Relaxed structures: GaSb/In0.125Al0.875As on In0.5625Al0.4375As(001)

Each layer is strained to the substrate's lattice, and an alloy is one quasirandom cell.

A superlattice of the two layers (Al20As24Ga24In4Sb24), relaxed in r2SCAN:
96
Lattice="8.3467 0 0 0 8.3467 0 0 0 35.4697" pbc="T T T"
Ga 0.022 4.193 0.801
Ga 4.151 4.193 0.846
Ga 0.022 8.324 0.793
Ga 4.153 8.323 0.807
Sb 6.265 8.345 2.349
Sb 2.075 4.196 2.413
Sb 6.271 4.174 2.365
Sb 2.084 8.322 2.396
Ga 2.083 2.082 3.939
Ga 6.264 2.083 3.927
Ga 6.264 6.263 3.929
Ga 2.082 6.264 3.986
Sb 4.177 2.086 5.504
Sb 8.344 2.084 5.509
Sb 4.187 6.261 5.519
Sb 8.332 6.262 5.526
Ga 4.178 0.003 7.083
Ga 8.342 0.004 7.084
Ga 4.178 4.17 7.083
Ga 8.342 4.17 7.084
Sb 2.084 0 8.647
Sb 6.262 0.002 8.654
Sb 2.086 4.173 8.651
Sb 6.261 4.171 8.658
Ga 2.082 2.084 10.221
Ga 6.264 2.084 10.222
Ga 2.083 6.263 10.223
Ga 6.264 6.263 10.224
Sb 4.175 2.075 11.779
Sb 8.344 2.086 11.797
Sb 0 6.261 11.805
Sb 4.174 6.272 11.787
Ga 4.177 4.169 13.325
Ga 4.177 0.005 13.371
Ga 8.342 0.005 13.378
Ga 8.342 4.169 13.374
Sb 2.09 0.015 14.94
Sb 2.111 4.159 14.904
Sb 6.234 4.169 14.922
Sb 6.256 0.004 14.956
Ga 2.112 2.103 16.517
Ga 6.232 2.101 16.52
Ga 2.111 6.246 16.458
Ga 6.231 6.246 16.506
Sb 0 2.18 18.042
Sb 0.021 6.167 17.991
Sb 4.171 2.085 18.136
Sb 4.146 6.263 18.086
Al 0.023 4.198 19.714
Al 4.152 4.196 19.711
In 0.027 8.325 19.683
Al 4.149 8.324 19.721
As 6.261 4.283 21.024
As 2.089 4.178 21.123
As 6.172 8.24 21.102
As 2.176 8.345 21.202
Al 2.101 2.1 22.521
In 6.249 2.103 22.504
Al 2.1 6.249 22.524
Al 6.247 6.247 22.517
As 0.095 2.087 23.949
As 4.174 6.248 23.895
As 0 6.26 23.873
As 4.08 2.095 23.973
Al 0.015 4.187 25.263
Al 4.161 4.186 25.267
Al 0.014 8.333 25.266
Al 4.16 8.332 25.271
As 6.261 0.002 26.616
As 2.098 4.184 26.617
As 6.25 4.172 26.593
As 2.086 8.338 26.64
Al 2.101 2.102 27.973
Al 6.246 2.101 27.969
Al 2.1 6.248 27.966
Al 6.244 6.247 27.962
As 0 2.181 29.284
As 0.008 6.165 29.257
As 4.161 6.261 29.337
As 4.174 2.086 29.363
Al 0.016 4.189 30.713
Al 4.16 4.188 30.712
In 0.019 8.333 30.728
Al 4.158 8.332 30.719
As 6.26 4.271 32.027
As 2.09 4.174 32.111
As 6.157 8.25 32.126
As 2.192 0.001 32.208
Al 2.107 2.108 33.518
In 6.242 2.112 33.524
Al 2.106 6.24 33.512
Al 6.242 6.237 33.514
As 0.004 6.255 34.85
As 0.102 2.088 34.942
As 4.171 6.234 34.893
As 4.072 2.106 34.987
